Relaxed point defects in Dy2Se2S (Immm)

Each is one defect in a periodic cell, named by the atoms that it adds and removes. Nearby atoms may have rearranged, and its site needn't be the most stable one. Unless it was free, the lattice is the bulk crystal's, which may come from another functional.

One interstitial H atom (Dy20HS10Se20, charge +1), loosely relaxed in r2SCAN+rVV10:
51
Lattice="3.96 -11.2758 0 9.9 2.819 -6.0859 9.9 -2.819 6.0859" pbc="T T T"
Dy 13.867 -8.46 -4.177
Dy 9.92 -2.804 -4.181
Dy 13.865 -2.83 -4.176
Se 9.85 -5.642 -3.994
Se 13.858 -5.643 -3.94
Se 9.901 0.001 -3.937
Se 13.854 -0.011 -3.941
Se 7.923 -8.467 -2.151
Se 11.888 -8.445 -2.13
Se 15.844 -8.447 -2.126
Se 7.975 -2.826 -2.094
Se 11.89 -2.838 -2.132
Se 15.842 -2.841 -2.13
Dy 15.946 -5.651 -2.017
Dy 11.774 -5.649 -2.016
Dy 7.903 -5.663 -1.909
Dy 3.957 -0.007 -1.908
Dy 7.929 0.012 -1.9
Dy 11.882 0.001 -1.91
Dy 15.839 0.001 -1.913
S 13.864 -11.266 -0.002
S 5.941 -5.639 -0.001
S 9.896 -5.643 -0.002
S 17.831 -5.641 -0.003
S 13.863 -5.534 0.001
H 13.871 -4.17 0.007
S 1.982 -0.005 0
S 5.944 -0.005 -0.003
S 13.862 -0.032 0
S 17.819 -0.004 0.004
Dy 7.932 -11.303 1.903
Dy 11.887 -11.287 1.91
Dy 15.841 -11.286 1.908
Dy 19.799 -11.297 1.903
Dy 7.911 -5.626 1.908
Dy 15.951 -5.65 2.013
Dy 11.778 -5.649 2.016
Se 7.965 -8.462 2.09
Se 11.89 -8.446 2.119
Se 15.831 -8.447 2.12
Se 7.916 -2.823 2.144
Se 11.874 -2.839 2.132
Se 15.844 -2.84 2.137
Se 9.91 -11.282 3.94
Se 13.87 -11.274 3.939
Se 13.868 -5.642 3.94
Se 9.859 -5.642 3.994
Dy 9.916 -8.479 4.172
Dy 13.859 -8.455 4.17
Dy 9.89 -2.801 4.184
S 11.884 -8.465 6.083

One interstitial H atom (Dy20HS10Se20, charge -1), relaxed in r2SCAN+rVV10:
51
Lattice="3.96 -11.2758 0 9.9 2.819 -6.0859 9.9 -2.819 6.0859" pbc="T T T"
S 11.886 -2.838 -6.074
Dy 13.872 -8.468 -4.172
Dy 9.922 -2.864 -4.151
Dy 13.855 -2.863 -4.153
Se 9.918 -5.668 -3.895
Se 13.849 -5.668 -3.901
Se 9.911 -0.026 -3.942
Se 13.857 -0.02 -3.939
Se 11.899 -8.515 -2.173
Se 7.929 -8.479 -2.132
Se 15.854 -8.472 -2.137
Se 7.929 -2.825 -2.145
Se 11.893 -2.836 -2.122
Se 15.846 -2.814 -2.141
Dy 7.903 -5.641 -1.909
Dy 15.862 -5.635 -1.911
Dy 3.956 -0.039 -1.928
Dy 7.926 -0.027 -1.912
Dy 11.881 -0.029 -1.909
Dy 15.838 -0.009 -1.905
Dy 11.885 -5.722 -1.749
H 11.879 -6.73 0.001
S 5.905 -5.666 0.004
S 17.87 -5.666 0.004
S 14.05 -5.366 -0.005
S 9.716 -5.345 -0.002
S 1.988 -0.026 -0.002
S 5.942 -0.034 0.003
S 9.905 -0.019 0.008
S 13.863 -0.006 0.008
S 17.828 -0.016 -0.001
Dy 11.884 -5.727 1.741
Dy 7.929 -11.293 1.917
Dy 11.886 -11.301 1.928
Dy 15.846 -11.3 1.924
Dy 19.809 -11.279 1.922
Dy 7.917 -5.643 1.908
Dy 15.859 -5.64 1.905
Se 7.945 -8.469 2.124
Se 15.818 -8.469 2.128
Se 11.882 -2.834 2.136
Se 11.882 -8.518 2.171
Se 7.903 -2.821 2.163
Se 15.85 -2.818 2.159
Se 9.931 -5.66 3.899
Se 13.848 -5.664 3.896
Se 9.9 -11.289 3.953
Se 13.872 -11.303 3.955
Dy 9.907 -8.451 4.178
Dy 13.857 -8.46 4.18
Dy 9.91 -2.856 4.159
